Relaxed surfaces of BaSnTe2 (R-3m)

Miller indices refer to the conventional cell with roughly a = 4.7 Å, c = 23.7 Å. A slab's termination, or an adsorbate's site, needn't be the most stable one. Unless it was free, the lattice is the bulk crystal's, which may come from another functional.

A (10-14) slab (5 Ba, 5 Sn and 10 Te atoms), relaxed in r2SCAN:
20
Lattice="4.7536 0 0 0 9.5698 0 0 0 29.4992" pbc="T T F"
Te 0 5.039 7.924
Ba 2.377 2.487 7.98
Te 0 0.007 8.166
Sn 2.377 7.217 8.251
Sn 0 0.126 11.186
Te 2.377 7.337 11.21
Ba 0 4.796 11.348
Te 2.377 2.247 11.42
Te 0 0.181 14.713
Sn 2.377 2.424 14.75
Ba 2.377 7.208 14.75
Te 0 4.666 14.786
Te 2.377 2.6 18.08
Ba 0 0.052 18.152
Sn 0 4.721 18.313
Te 2.377 7.08 18.289
Sn 2.377 7.2 21.249
Te 0 4.84 21.333
Ba 2.377 2.36 21.519
Te 0 9.378 21.575

A (10-17) slab (12 Ba, 12 Sn and 24 Te atoms), relaxed in r2SCAN:
48
Lattice="9.5073 0 0 -2.3768 12.3985 0 0 0 31.4172" pbc="T T F"
Sn -0.009 6.956 8.19
Te 2.242 5.123 8.41
Te 7.274 5.106 8.432
Ba 4.754 2.893 9.146
Ba 0.021 2.701 9.214
Te 2.499 0.497 10.063
Te 7.048 0.467 10.099
Sn 6.866 10.642 10.74
Sn 2.451 10.859 10.776
Te -0.031 8.352 10.916
Te 4.754 8.548 11.153
Ba 2.404 6.046 11.705
Ba 7.1 6.031 11.733
Te 4.757 3.567 12.534
Te 0.001 3.578 12.57
Sn 2.409 1.453 12.909
Sn 7.116 1.546 13.07
Te 7.127 11.539 13.541
Te 2.375 11.599 13.664
Ba 0.007 9.114 14.339
Ba 4.75 9.15 14.495
Te 2.36 6.725 15.111
Te 7.149 6.755 15.162
Sn 0.049 4.603 15.67
Sn 4.705 4.606 15.747
Te 2.393 2.484 16.307
Te 7.112 2.454 16.255
Ba 0.004 0.059 16.923
Ba 4.747 0.095 17.078
Te 0.002 10.009 17.753
Te 4.757 10.069 17.876
Sn 7.145 7.663 18.347
Sn 2.344 7.756 18.508
Te 4.753 5.631 18.848
Te -0.003 5.642 18.884
Ba 2.35 3.163 19.712
Ba 7.161 3.178 19.684
Te 0 0.661 20.264
Te 4.784 0.857 20.501
Sn -0.074 10.749 20.641
Sn 5.019 10.966 20.678
Te 7.213 8.742 21.319
Te 2.255 8.712 21.354
Ba 4.732 6.508 22.204
Ba 0 6.316 22.271
Te 2.511 4.086 23.007
Te 6.987 4.103 22.985
Sn 4.763 2.253 23.227

A (0001) slab (4 Ba, 4 Sn and 8 Te atoms), relaxed in r2SCAN:
16
Lattice="4.7536 0 0 0 8.2336 0 0 0 31.4781" pbc="T T F"
Sn 0 0.247 8.344
Te 2.377 7.024 9.601
Te 0 2.657 9.798
Ba 0 5.483 11.721
Ba 2.377 1.378 11.908
Te 2.377 4.231 13.905
Te 0 8.105 13.984
Sn 2.377 6.785 15.619
Sn 0 2.821 15.859
Te 2.377 1.501 17.494
Te 0 5.375 17.573
Ba 0 8.228 19.57
Ba 2.377 4.123 19.757
Te 2.377 6.948 21.68
Te 0 2.582 21.878
Sn 2.377 1.126 23.134

A (10-11) slab (8 Ba, 8 Sn and 16 Te atoms), relaxed in r2SCAN:
32
Lattice="8.3056 0 0 2.7207 9.1097 0 0 0 32.0205" pbc="T T F"
Sn 5.853 5.746 8.345
Te 6.754 3.062 9.003
Te 8.119 7.429 9.033
Ba 8.273 0.076 9.743
Ba 9.656 4.538 9.973
Te 4.279 6.25 10.815
Te 2.881 1.58 10.888
Sn 6.931 8.034 11.848
Sn 5.527 3.172 11.893
Te 6.774 0.478 12.78
Te 8.105 5.009 13.004
Ba 1.386 2.051 13.982
Ba 2.743 6.643 13.964
Te 4.28 3.69 14.975
Te 5.64 8.233 15.029
Sn 6.931 5.366 15.85
Sn 5.456 0.857 16.171
Te 8.106 2.533 17.045
Te 9.467 7.099 16.991
Ba 2.695 4.172 18.039
Ba 4.059 8.69 18.056
Te 4.282 1.214 19.016
Te 5.613 5.745 19.24
Sn 6.859 3.051 20.128
Sn 8.176 7.299 20.172
Te 9.506 4.642 21.132
Te 10.828 9.082 21.205
Ba 2.731 1.685 22.047
Ba 4.114 6.147 22.278
Te 5.633 3.16 23.017
Te 6.989 7.904 22.988
Sn 6.534 0.477 23.675
